Relaxed structures from a DFT study of Sn on Ga's site next to a vacancy of O in InGaZnO4 (P2/m)

They can include metastable forms and reference structures, such as a clean host or a free molecule. Learned potentials proposed many of the starting structures, and made any amorphous part.

A periodic cell (Ga23In24O95SnZn24, charge +3), relaxed in HSE06:
167
Lattice="-9.4983 3.2922 -8.6329 -2.0037 -9.8765 8.6329 -7.7547 6.5843 8.6329" pbc="T T T"
O -11.425 4.932 -5.382
O -8.643 3.295 -5.257
In -7.61 1.641 -4.293
In -10.4 -0.159 -4.057
In -10.412 3.441 -4.088
O -12.37 3.198 -3.409
O -6.604 -0.018 -3.313
O -9.596 1.649 -3.227
O -9.474 -1.778 -3.122
Zn -12.447 0.002 -1.325
Zn -6.679 -0.016 -1.318
Ga -3.776 1.611 -1.257
Zn -12.455 3.276 -1.34
Zn -6.673 3.279 -1.318
Zn -12.456 6.603 -1.323
Ga -15.326 8.232 -1.284
Ga -9.531 -1.691 -1.166
O -10.457 -0.032 -1.184
Ga -9.558 1.632 -1.222
Ga -9.539 4.978 -1.183
O -10.463 3.304 -1.136
O -10.472 -3.325 -1.002
O -4.651 -0.079 -0.97
O -13.476 1.641 -1.008
O -7.711 1.627 -0.975
O -13.464 4.927 -0.973
O -7.681 -1.659 -0.897
O -9.547 -1.628 0.91
Sn -1.95 -1.642 0.919
O -9.558 1.619 0.856
O -15.296 4.94 0.904
O -9.544 4.927 0.897
O -9.534 -4.941 0.954
O -12.532 0.005 0.99
O -6.78 0.002 1.031
O -3.774 1.612 0.963
O -12.549 3.276 0.997
O -6.78 3.265 1.012
O -12.566 6.587 1.022
O -15.313 8.229 0.969
O -12.55 -3.282 1.055
O -6.78 -3.292 1.065
O -1.008 0.016 1.22
Ga -13.452 1.635 1.232
Ga -7.706 1.639 1.221
Ga -13.451 4.93 1.193
Ga -7.693 -4.938 1.257
Zn -10.559 -3.293 1.331
Ga -13.445 -1.631 1.256
Ga -7.696 -1.643 1.262
Zn -10.571 3.277 1.253
Zn -10.486 -6.571 1.393
Zn -4.844 -3.322 1.412
Zn -10.577 -0.005 1.356
Zn -4.848 0.039 1.405
Zn -16.234 6.568 1.402
O -3.737 -1.64 1.581
O -13.472 4.928 3.136
O -7.675 4.931 3.114
O -7.71 -4.948 3.203
O -13.449 -1.62 3.192
O -7.727 -1.633 3.2
O -13.461 1.619 3.167
O -7.733 1.647 3.158
O -10.611 3.269 3.225
O -10.607 6.611 3.221
O -13.472 8.256 3.173
O -10.608 -3.279 3.315
O -10.632 0.004 3.317
O -16.335 3.277 3.323
O -4.834 3.293 3.29
O -4.91 -3.324 3.395
O -4.921 0.038 3.389
O -16.382 6.565 3.388
In -9.612 4.944 4.117
In -12.515 3.265 4.194
In -6.743 3.294 4.245
In -12.515 6.609 4.183
In -6.75 -6.589 4.341
In -9.608 -4.915 4.321
In -12.501 -3.233 4.323
In -15.379 -1.643 4.312
In -9.645 -1.63 4.337
In -15.376 1.632 4.338
In -9.653 1.655 4.274
In -3.889 1.661 4.334
In -15.333 4.899 4.337
In -3.885 -4.951 4.358
In -6.809 -3.31 4.352
In -4.081 -1.643 4.409
In -12.511 0.018 4.358
In -6.825 0.032 4.352
O -2.868 -3.19 5.227
O -8.67 3.333 5.214
O -11.555 4.94 5.247
O -8.657 -6.584 5.328
O -2.9 -6.609 5.328
O -14.403 -3.294 5.325
O -8.681 -3.275 5.343
O -14.408 -0.005 5.339
O -8.705 0.045 5.343
O -14.343 3.271 5.333
O -5.793 -8.283 5.437
O -17.313 1.601 5.45
O -11.551 1.707 5.45
O -5.835 1.68 5.449
O -5.816 -4.955 5.466
O -11.505 -4.826 5.507
O -11.563 -1.614 5.465
O -5.912 -1.636 5.48
Zn -8.636 3.202 7.112
Ga -11.644 4.941 7.053
Zn -8.632 6.686 7.109
Zn -2.945 -6.599 7.322
Zn -8.69 -3.276 7.329
Zn -14.446 0.012 7.327
Zn -8.707 0.027 7.335
Zn -14.432 3.287 7.323
Ga -5.798 -4.956 7.405
Ga -11.556 -1.604 7.409
Ga -5.84 -1.646 7.433
Ga -17.305 1.634 7.395
Ga -11.536 1.691 7.391
Ga -5.822 1.653 7.391
O -6.688 -6.632 7.602
O -12.477 -3.253 7.625
O -6.718 -3.311 7.605
O -18.251 -0.01 7.615
O -6.737 0.016 7.598
O -12.453 0.061 7.599
O -6.755 3.311 7.609
O -9.789 4.943 7.575
O -3.939 -8.289 7.746
O -9.69 -4.94 7.724
O -3.944 -4.941 7.656
O -15.501 -1.633 7.707
O -9.71 -1.622 7.715
O -15.468 1.659 7.713
O -12.407 3.381 7.676
O -9.696 1.722 7.756
O -5.775 -4.95 9.539
O -5.787 -1.643 9.532
O -11.541 -1.607 9.552
O -11.53 1.682 9.609
O -8.783 -3.281 9.663
O -14.542 0.005 9.661
O -8.788 0.015 9.695
Ga -9.678 -4.944 9.808
Ga -15.464 -1.635 9.847
Ga -3.961 -8.182 9.95
Zn -6.804 -6.593 9.931
Zn -12.573 -3.264 9.87
Zn -6.805 -3.301 9.936
Ga -9.698 -1.643 9.855
O -8.762 3.288 9.872
Zn -12.571 0.02 9.958
Zn -6.805 -0.002 9.968
Ga -9.712 1.609 9.968
O -9.699 -1.646 11.802
O -6.832 -3.293 11.924
O -12.617 0.015 11.948
O -9.677 1.652 11.902
In -8.739 -3.305 12.875
In -11.637 -1.64 12.887
In -8.744 -0.059 12.959
O -10.668 -3.322 13.843
O -7.83 -4.941 14.049

A periodic cell (Ga23In24O95SnZn24, charge +1), relaxed in HSE06:
167
Lattice="-9.4983 3.2922 -8.6329 -2.0037 -9.8765 8.6329 -7.7547 6.5843 8.6329" pbc="T T T"
O -11.447 4.93 -5.431
O -8.613 3.296 -5.305
In -7.628 1.65 -4.301
In -10.488 -0.014 -4.241
In -10.488 3.307 -4.247
O -6.613 -0.004 -3.313
O -12.409 3.321 -3.272
O -9.54 -1.666 -3.171
O -9.527 1.648 -3.151
Zn -12.442 -0.015 -1.284
Zn -6.682 -0.011 -1.33
Zn -12.449 3.303 -1.289
Zn -6.684 3.291 -1.321
Zn -12.45 6.595 -1.334
Ga -9.55 -1.655 -1.223
Ga -9.537 1.638 -1.212
Ga -3.793 1.631 -1.247
Ga -9.549 4.949 -1.233
Ga -15.322 8.23 -1.25
O -10.467 -3.297 -1.028
O -10.456 -0.009 -1.042
O -10.457 3.294 -1.027
O -7.702 -1.647 -0.921
O -4.667 -0.082 -0.943
O -13.47 1.644 -0.938
O -7.683 1.632 -0.917
O -13.481 4.955 -0.917
O -9.549 -4.955 0.933
O -9.534 -1.65 0.934
O -9.529 1.631 0.916
O -3.789 1.64 0.927
O -9.536 4.945 0.927
O -15.332 4.954 0.912
O -15.316 8.227 0.921
O -6.774 -3.294 1.043
O -12.54 -0.004 1.026
O -6.762 -0.01 1.047
O -1.072 -0.012 1.044
O -12.557 3.293 1.035
O -6.78 3.291 1.031
O -12.542 -3.294 1.052
O -12.557 6.596 1.052
Ga -7.706 -4.942 1.244
Ga -13.456 -1.648 1.246
Ga -7.693 -1.648 1.246
Ga -13.462 1.638 1.221
Ga -7.685 1.645 1.239
Ga -13.481 4.948 1.199
Zn -10.582 -6.598 1.341
Zn -10.559 -3.299 1.325
Zn -4.815 -3.311 1.324
Sn -2.3 -1.646 1.272
Zn -10.562 -0.006 1.332
Zn -4.804 0.011 1.326
Zn -10.56 3.288 1.273
Zn -16.339 6.598 1.348
O -13.488 4.937 3.145
O -7.694 -4.934 3.186
O -13.453 -1.641 3.191
O -7.696 -1.645 3.187
O -13.47 1.623 3.169
O -7.692 1.643 3.181
O -7.68 4.936 3.166
O -13.475 8.26 3.17
O -10.605 -3.288 3.313
O -4.824 -3.258 3.294
O -1.934 -1.647 3.329
O -10.616 0.007 3.318
O -4.822 -0.036 3.297
O -16.351 3.29 3.323
O -10.599 3.273 3.26
O -4.85 3.284 3.311
O -16.363 6.585 3.336
O -10.598 6.604 3.263
In -12.524 3.272 4.196
In -9.609 4.938 4.204
In -12.525 6.606 4.191
In -6.755 -6.583 4.329
In -9.625 -4.933 4.313
In -3.875 -4.942 4.318
In -12.505 -3.284 4.314
In -6.75 -3.29 4.307
In -15.381 -1.644 4.312
In -9.63 -1.643 4.319
In -12.509 0.002 4.333
In -6.751 -0.001 4.306
In -15.386 1.644 4.331
In -9.631 1.649 4.307
In -3.875 1.648 4.318
In -6.751 3.29 4.314
In -15.377 4.936 4.327
In -3.881 -1.647 4.426
O -8.651 -6.579 5.324
O -2.905 -6.596 5.32
O -14.404 -3.286 5.32
O -8.648 -3.289 5.314
O -14.407 0.002 5.326
O -8.654 0.009 5.31
O -14.37 3.293 5.322
O -8.673 3.312 5.293
O -11.584 4.937 5.279
O -5.824 -8.276 5.445
O -5.8 -4.933 5.433
O -2.912 -3.321 5.359
O -11.559 -1.639 5.446
O -5.816 -1.646 5.446
O -17.313 1.641 5.45
O -5.806 1.639 5.433
O -11.574 1.695 5.445
O -11.551 -4.92 5.459
Ga -11.589 4.937 7.102
Zn -2.944 -6.589 7.307
Zn -8.693 -3.287 7.302
Zn -14.451 0.006 7.314
Zn -8.699 0.002 7.299
Zn -14.446 3.295 7.306
Zn -8.71 3.292 7.277
Zn -8.706 6.58 7.283
Ga -5.805 -4.943 7.386
Ga -11.555 -1.63 7.391
Ga -5.82 -1.648 7.402
Ga -17.317 1.641 7.397
Ga -11.552 1.663 7.384
Ga -5.83 1.651 7.386
O -6.703 -6.601 7.578
O -12.473 -3.28 7.604
O -6.716 -3.301 7.584
O -18.242 -0.003 7.587
O -12.466 0.026 7.581
O -6.726 0 7.58
O -6.746 3.298 7.568
O -3.961 -8.242 7.699
O -3.969 -4.956 7.713
O -9.708 -4.937 7.706
O -15.482 -1.639 7.704
O -9.712 -1.641 7.695
O -15.47 1.659 7.705
O -9.716 1.654 7.699
O -12.426 3.373 7.693
O -9.82 4.936 7.654
O -11.542 -1.625 9.546
O -5.807 -1.643 9.549
O -5.8 -4.939 9.564
O -11.546 1.65 9.567
O -8.791 -3.284 9.668
O -14.546 0.004 9.661
O -8.795 0 9.682
O -8.829 3.303 9.681
Ga -15.473 -1.635 9.849
Ga -3.949 -8.217 9.893
Ga -9.691 -4.935 9.85
Zn -12.569 -3.277 9.905
Ga -9.703 -1.646 9.876
Ga -9.701 1.63 9.894
Zn -6.813 -6.579 9.958
Zn -6.817 -3.292 9.959
Zn -12.574 -0.002 9.962
Zn -6.817 0.003 9.965
O -9.708 -1.649 11.823
O -9.701 1.652 11.838
O -6.858 -3.29 11.947
O -12.616 -0.001 11.951
In -8.757 -3.293 12.947
In -11.636 -1.652 12.948
In -8.758 -0.008 12.951
O -10.676 -3.32 13.933
O -7.814 -4.94 14.07

A periodic cell (Ga23In24O95SnZn24, charge +3), relaxed in DD-r2SCAN (24.7% exact exchange):
167
Lattice="-9.4467 3.2725 -8.5453 -1.9887 -9.8174 8.5453 -7.7065 6.545 8.5453" pbc="T T T"
O -11.361 4.904 -5.321
O -8.595 3.273 -5.197
In -7.568 1.629 -4.235
In -10.344 -0.16 -4.006
In -10.356 3.419 -4.04
O -12.304 3.171 -3.372
O -6.563 -0.019 -3.259
O -9.544 1.639 -3.184
O -9.421 -1.772 -3.077
Zn -12.376 0.005 -1.306
Zn -6.638 -0.017 -1.279
Zn -12.384 3.253 -1.323
Zn -6.634 3.258 -1.285
Zn -12.382 6.56 -1.29
O -10.399 -0.033 -1.165
Ga -9.506 1.621 -1.199
Ga -3.757 1.599 -1.217
Ga -9.487 4.948 -1.159
Ga -15.238 8.18 -1.245
Ga -9.479 -1.682 -1.14
O -10.405 3.284 -1.115
O -10.412 -3.306 -0.976
O -13.401 1.631 -0.982
O -7.671 1.617 -0.959
O -13.386 4.893 -0.956
O -7.639 -1.651 -0.88
O -4.619 -0.086 -0.926
O -9.491 -1.615 0.913
Sn -1.928 -1.634 0.941
O -9.503 1.607 0.857
O -15.203 4.904 0.906
O -9.487 4.896 0.905
O -9.475 -4.91 0.956
O -12.476 -3.258 1.05
O -12.458 0.005 0.987
O -6.744 0.001 1.025
O -3.749 1.603 0.966
O -6.742 3.242 1.011
O -12.475 3.254 0.999
O -12.493 6.545 1.023
O -15.222 8.177 0.971
O -6.742 -3.271 1.06
Ga -13.365 -1.618 1.249
O -0.996 0.021 1.213
Ga -13.373 1.623 1.221
Ga -7.663 1.627 1.216
Zn -10.512 3.256 1.242
Ga -13.369 4.896 1.188
Ga -7.644 -4.909 1.252
Zn -10.499 -3.271 1.32
Ga -7.652 -1.633 1.257
Zn -10.519 -0.005 1.347
Zn -10.424 -6.531 1.381
Zn -4.815 -3.301 1.396
Zn -4.821 0.036 1.388
Zn -16.137 6.522 1.393
O -3.697 -1.63 1.629
O -13.383 1.606 3.144
O -7.691 1.636 3.137
O -13.394 4.897 3.115
O -7.627 4.9 3.094
O -7.665 -4.921 3.18
O -13.371 -1.609 3.17
O -7.682 -1.623 3.178
O -10.549 3.246 3.199
O -10.545 6.572 3.199
O -13.393 8.206 3.151
O -10.546 -3.259 3.288
O -10.571 0.005 3.294
O -16.237 3.255 3.301
O -4.806 3.274 3.266
O -4.891 -3.32 3.362
O -4.904 0.05 3.356
O -16.283 6.522 3.365
In -9.555 4.912 4.084
In -9.597 1.645 4.246
In -12.441 3.243 4.16
In -6.704 3.273 4.216
In -12.441 6.567 4.152
In -6.71 -6.553 4.312
In -9.552 -4.887 4.287
In -3.862 -4.924 4.327
In -6.77 -3.292 4.323
In -12.427 -3.214 4.289
In -15.289 -1.634 4.284
In -9.59 -1.621 4.306
In -4.055 -1.635 4.334
In -12.438 0.019 4.329
In -6.787 0.031 4.325
In -15.285 1.621 4.31
In -3.867 1.651 4.301
In -15.241 4.868 4.311
O -2.854 -3.166 5.177
O -8.62 3.314 5.179
O -11.485 4.907 5.209
O -2.882 -6.572 5.292
O -8.607 -6.545 5.289
O -14.318 -3.277 5.286
O -8.632 -3.256 5.305
O -14.322 -0.008 5.305
O -8.656 0.045 5.308
O -14.253 3.249 5.3
O -5.76 -8.24 5.404
O -5.783 -4.929 5.426
O -11.496 -1.605 5.425
O -5.868 -1.628 5.43
O -17.211 1.588 5.413
O -11.483 1.701 5.418
O -5.801 1.672 5.411
O -11.438 -4.797 5.461
Ga -11.57 4.91 7
Zn -8.584 3.187 7.066
Zn -8.579 6.639 7.065
Zn -2.924 -6.559 7.27
Ga -5.765 -4.927 7.347
Zn -8.636 -3.258 7.274
Zn -14.356 0.009 7.276
Zn -8.652 0.024 7.284
Ga -17.202 1.623 7.342
Ga -5.787 1.641 7.335
Ga -11.467 1.68 7.344
Zn -14.341 3.266 7.274
Ga -11.488 -1.596 7.352
Ga -5.804 -1.638 7.365
O -6.647 -6.594 7.541
O -6.676 -3.291 7.537
O -6.694 0.012 7.531
O -12.377 0.059 7.54
O -9.731 4.911 7.521
O -3.92 -4.908 7.584
O -12.402 -3.236 7.562
O -15.408 -1.626 7.642
O -9.653 -1.614 7.648
O -18.143 -0.012 7.56
O -15.375 1.647 7.647
O -6.714 3.288 7.554
O -12.325 3.365 7.634
O -3.913 -8.241 7.685
O -9.635 -4.913 7.655
O -9.636 1.711 7.698
O -5.75 -1.637 9.448
O -5.737 -4.921 9.454
O -11.469 -1.599 9.472
O -11.456 1.668 9.527
O -8.728 -3.265 9.575
O -14.454 0.003 9.574
O -8.731 0.008 9.607
Ga -9.617 -4.917 9.717
Zn -6.764 -6.554 9.837
Zn -6.763 -3.283 9.843
Zn -12.498 -3.247 9.777
Ga -15.367 -1.627 9.756
Ga -9.636 -1.638 9.765
O -8.701 3.262 9.783
Ga -3.93 -8.13 9.851
Zn -12.495 0.017 9.866
Zn -6.761 -0.008 9.874
Ga -9.646 1.594 9.872
O -9.638 -1.64 11.695
O -6.788 -3.275 11.815
O -12.541 0.01 11.839
O -9.616 1.637 11.791
In -8.684 -3.289 12.762
In -11.565 -1.633 12.773
In -8.688 -0.062 12.841
O -10.603 -3.307 13.723
O -7.782 -4.914 13.927

A periodic cell (Ga23In24O95SnZn24, charge +1), relaxed in DD-r2SCAN (24.7% exact exchange):
167
Lattice="-9.4467 3.2725 -8.5453 -1.9887 -9.8174 8.5453 -7.7065 6.545 8.5453" pbc="T T T"
O -11.379 4.897 -5.377
O -8.564 3.275 -5.253
In -7.584 1.639 -4.255
In -10.426 -0.016 -4.194
In -10.427 3.286 -4.2
O -6.572 -0.005 -3.275
O -12.334 3.301 -3.23
O -9.483 -1.658 -3.133
O -9.471 1.637 -3.113
Zn -12.366 -0.018 -1.258
Zn -6.637 -0.012 -1.306
Zn -12.372 3.282 -1.263
Zn -6.642 3.27 -1.296
Zn -12.375 6.555 -1.309
Ga -9.493 -1.647 -1.201
Ga -9.48 1.626 -1.191
Ga -3.772 1.617 -1.225
Ga -9.493 4.918 -1.212
Ga -15.234 8.18 -1.226
O -10.404 -3.279 -1.009
O -10.392 -0.011 -1.025
O -10.393 3.273 -1.01
O -7.655 -1.639 -0.91
O -4.637 -0.084 -0.93
O -13.391 1.633 -0.928
O -7.637 1.62 -0.906
O -13.403 4.925 -0.905
O -9.489 -4.928 0.928
O -9.474 -1.641 0.929
O -9.467 1.619 0.912
O -3.765 1.624 0.923
O -15.241 4.924 0.907
O -9.476 4.914 0.925
O -15.223 8.177 0.915
O -12.466 -3.276 1.041
O -6.729 -3.275 1.034
O -12.464 -0.005 1.015
O -6.716 -0.012 1.038
O -1.067 -0.019 1.033
O -12.483 3.271 1.026
O -6.738 3.269 1.021
O -12.482 6.556 1.043
Ga -7.655 -4.912 1.229
Ga -13.374 -1.64 1.231
Ga -7.643 -1.639 1.232
Ga -13.38 1.626 1.207
Ga -7.633 1.631 1.225
Ga -13.4 4.918 1.184
Zn -10.523 -6.56 1.321
Zn -10.496 -3.281 1.307
Zn -4.779 -3.279 1.308
Sn -2.292 -1.637 1.261
Zn -10.498 -0.007 1.315
Zn -4.768 -0.004 1.31
Zn -10.497 3.266 1.254
Zn -16.247 6.559 1.328
O -13.389 1.609 3.137
O -13.409 4.906 3.112
O -7.629 4.904 3.135
O -13.394 8.212 3.137
O -7.645 -4.906 3.155
O -13.371 -1.632 3.159
O -7.648 -1.636 3.156
O -7.643 1.632 3.151
O -10.533 3.25 3.224
O -10.531 6.566 3.228
O -10.54 -3.269 3.279
O -4.793 -3.238 3.265
O -1.919 -1.639 3.299
O -10.551 0.005 3.285
O -4.791 -0.04 3.269
O -16.252 3.268 3.289
O -4.819 3.263 3.278
O -16.266 6.544 3.301
In -12.448 6.566 4.146
In -12.448 3.25 4.151
In -9.55 4.907 4.16
In -6.712 -6.545 4.291
In -9.565 -4.905 4.272
In -3.849 -4.914 4.277
In -12.428 -3.266 4.273
In -6.707 -3.272 4.267
In -15.289 -1.636 4.272
In -9.57 -1.634 4.28
In -12.432 0.001 4.294
In -6.708 -0.002 4.267
In -15.293 1.633 4.291
In -9.571 1.638 4.268
In -3.849 1.636 4.277
In -6.708 3.269 4.276
In -15.284 4.905 4.287
In -3.855 -1.639 4.396
O -8.62 3.293 5.247
O -11.514 4.907 5.223
O -2.883 -6.558 5.273
O -8.597 -6.541 5.277
O -14.315 -3.268 5.272
O -8.594 -3.271 5.268
O -2.889 -3.305 5.314
O -14.32 0 5.28
O -8.6 0.008 5.265
O -14.28 3.271 5.274
O -5.788 -8.23 5.395
O -11.48 -4.891 5.409
O -5.763 -4.905 5.386
O -11.488 -1.631 5.398
O -5.782 -1.638 5.401
O -17.209 1.63 5.401
O -5.769 1.628 5.386
O -11.504 1.686 5.396
Ga -11.52 4.906 7.031
Zn -2.92 -6.552 7.245
Zn -8.636 -3.269 7.24
Zn -8.642 0.002 7.238
Zn -14.354 3.274 7.243
Zn -8.655 3.275 7.216
Zn -8.65 6.537 7.221
Ga -5.768 -4.916 7.322
Ga -11.485 -1.621 7.326
Ga -5.784 -1.64 7.338
Zn -14.361 0.005 7.252
Ga -17.213 1.629 7.332
Ga -5.794 1.64 7.321
Ga -11.483 1.654 7.32
O -6.659 -6.565 7.509
O -12.395 -3.262 7.534
O -6.672 -3.284 7.517
O -18.133 -0.004 7.518
O -12.388 0.026 7.51
O -6.682 -0.001 7.513
O -6.704 3.278 7.499
O -3.935 -8.195 7.625
O -9.648 -4.909 7.63
O -3.942 -4.929 7.638
O -15.389 -1.631 7.628
O -9.652 -1.632 7.62
O -15.376 1.649 7.63
O -9.657 1.644 7.626
O -12.349 3.354 7.619
O -9.763 4.905 7.577
O -5.759 -4.913 9.472
O -11.469 -1.614 9.453
O -5.765 -1.635 9.457
O -11.474 1.644 9.476
O -8.735 -3.266 9.57
O -14.455 0.004 9.561
O -8.739 -0.001 9.583
O -8.777 3.287 9.582
Ga -9.626 -4.908 9.749
Ga -15.376 -1.625 9.747
Ga -3.919 -8.17 9.788
Zn -12.492 -3.257 9.798
Ga -9.64 -1.638 9.773
Ga -9.638 1.62 9.789
Zn -6.769 -6.545 9.853
Zn -6.773 -3.275 9.854
Zn -12.496 0 9.857
Zn -6.773 0.002 9.859
O -9.644 -1.641 11.704
O -9.637 1.643 11.717
O -6.811 -3.271 11.826
O -12.537 -0.002 11.83
In -8.7 -3.275 12.82
In -11.561 -1.643 12.821
In -8.7 -0.009 12.823
O -10.608 -3.303 13.799
O -7.761 -4.911 13.935

A periodic cell (Ga23In24O95SnZn24, charge +3), relaxed in r2SCAN:
167
Lattice="-9.5138 3.2959 -8.5977 -2.0024 -9.8877 8.5977 -7.7605 6.5918 8.5977" pbc="T T T"
O -11.446 4.942 -5.361
O -8.651 3.295 -5.24
In -7.621 1.641 -4.26
In -10.434 3.437 -4.082
In -10.422 -0.155 -4.046
O -12.396 3.193 -3.39
O -6.608 -0.018 -3.269
O -9.609 1.651 -3.203
O -9.491 -1.779 -3.097
Zn -12.465 0.007 -1.317
Zn -6.687 -0.016 -1.282
Zn -12.472 3.274 -1.334
Zn -6.683 3.281 -1.289
Zn -12.47 6.606 -1.295
O -10.481 -0.031 -1.169
Ga -9.577 1.632 -1.206
Ga -3.785 1.611 -1.217
Ga -9.556 4.98 -1.169
Ga -15.347 8.239 -1.246
Ga -9.55 -1.689 -1.149
O -10.486 3.306 -1.116
O -10.491 -3.326 -0.977
O -13.49 1.643 -0.977
O -7.725 1.629 -0.962
O -13.476 4.926 -0.961
O -7.695 -1.661 -0.884
O -4.657 -0.091 -0.916
O -9.563 -1.624 0.919
O -9.574 1.618 0.863
O -15.311 4.936 0.908
O -9.557 4.929 0.91
O -9.544 -4.943 0.958
O -12.56 -3.279 1.049
Sn -1.94 -1.646 0.959
O -12.54 0.005 0.99
O -6.787 0.002 1.022
O -3.781 1.619 0.963
O -12.558 3.278 1.005
O -6.785 3.266 1.011
O -12.576 6.59 1.024
O -15.329 8.235 0.97
O -6.785 -3.293 1.058
O -0.992 0.025 1.224
Ga -13.467 1.635 1.223
Ga -7.718 1.64 1.22
Zn -10.587 3.278 1.248
Ga -13.461 4.93 1.194
Ga -7.696 -4.944 1.256
Zn -10.573 -3.292 1.325
Ga -13.458 -1.627 1.253
Ga -7.706 -1.644 1.261
Zn -10.492 -6.578 1.382
Zn -4.848 -3.326 1.394
Zn -10.594 -0.003 1.354
Zn -4.854 0.038 1.387
Zn -16.246 6.569 1.396
O -3.724 -1.642 1.67
O -13.489 4.933 3.134
O -7.681 4.936 3.111
O -7.719 -4.957 3.196
O -13.467 -1.62 3.187
O -7.736 -1.635 3.194
O -13.479 1.617 3.162
O -7.746 1.649 3.154
O -10.622 3.269 3.216
O -10.619 6.618 3.214
O -13.487 8.265 3.168
O -10.62 -3.283 3.3
O -10.646 0.006 3.311
O -16.351 3.279 3.316
O -4.84 3.3 3.279
O -4.93 -3.354 3.368
O -4.943 0.06 3.362
O -16.392 6.569 3.376
In -9.623 4.947 4.112
In -12.529 3.266 4.186
In -6.751 3.297 4.243
In -12.529 6.614 4.181
In -6.758 -6.6 4.34
In -9.62 -4.922 4.313
In -12.516 -3.238 4.315
In -15.397 -1.645 4.312
In -9.657 -1.633 4.331
In -4.074 -1.647 4.326
In -15.392 1.633 4.337
In -9.665 1.657 4.275
In -3.895 1.664 4.328
In -15.349 4.904 4.341
In -3.89 -4.961 4.354
In -6.817 -3.315 4.351
In -12.526 0.019 4.357
In -6.833 0.031 4.353
O -2.879 -3.187 5.213
O -8.68 3.338 5.22
O -11.566 4.942 5.245
O -8.667 -6.591 5.329
O -2.902 -6.62 5.333
O -14.419 -3.299 5.326
O -8.693 -3.279 5.344
O -14.424 -0.007 5.345
O -8.717 0.043 5.348
O -14.353 3.273 5.342
O -5.8 -8.301 5.445
O -5.841 1.685 5.447
O -5.823 -4.965 5.462
O -11.522 -4.837 5.492
O -11.576 -1.619 5.461
O -5.896 -1.64 5.458
O -17.332 1.601 5.451
O -11.564 1.714 5.458
Ga -11.652 4.945 7.049
Zn -8.644 3.208 7.115
Zn -8.64 6.687 7.114
Zn -2.945 -6.603 7.318
Zn -8.697 -3.282 7.322
Zn -14.458 0.009 7.324
Zn -8.711 0.023 7.332
Zn -14.444 3.291 7.324
Ga -5.806 -4.961 7.395
Ga -5.841 -1.65 7.405
Ga -11.569 -1.609 7.4
Ga -17.325 1.637 7.392
Ga -11.548 1.691 7.397
Ga -5.827 1.651 7.383
O -6.7 -6.639 7.592
O -3.943 -4.941 7.633
O -12.493 -3.261 7.612
O -6.727 -3.312 7.584
O -18.275 -0.011 7.615
O -6.743 0.009 7.578
O -12.47 0.058 7.59
O -6.765 3.31 7.61
O -9.797 4.946 7.569
O -3.936 -8.299 7.738
O -9.702 -4.948 7.7
O -15.512 -1.639 7.69
O -9.717 -1.626 7.697
O -15.48 1.659 7.697
O -12.417 3.392 7.697
O -9.699 1.722 7.751
O -5.78 -4.954 9.509
O -11.552 -1.613 9.527
O -5.793 -1.649 9.506
O -8.784 -3.29 9.627
O -14.55 0.002 9.627
O -11.541 1.675 9.577
O -8.785 0.006 9.66
Ga -9.685 -4.953 9.775
Zn -12.585 -3.273 9.835
Ga -9.703 -1.651 9.822
Ga -15.472 -1.64 9.813
O -8.752 3.281 9.848
Ga -3.958 -8.187 9.903
Zn -6.812 -6.598 9.895
Zn -6.809 -3.305 9.901
Zn -12.583 0.014 9.925
Zn -6.806 -0.01 9.934
Ga -9.713 1.604 9.924
O -9.707 -1.654 11.764
O -6.836 -3.298 11.882
O -12.629 0.007 11.906
O -9.688 1.645 11.857
In -8.745 -3.312 12.844
In -11.646 -1.646 12.855
In -8.75 -0.061 12.919
O -10.677 -3.332 13.815
O -7.836 -4.95 14.018
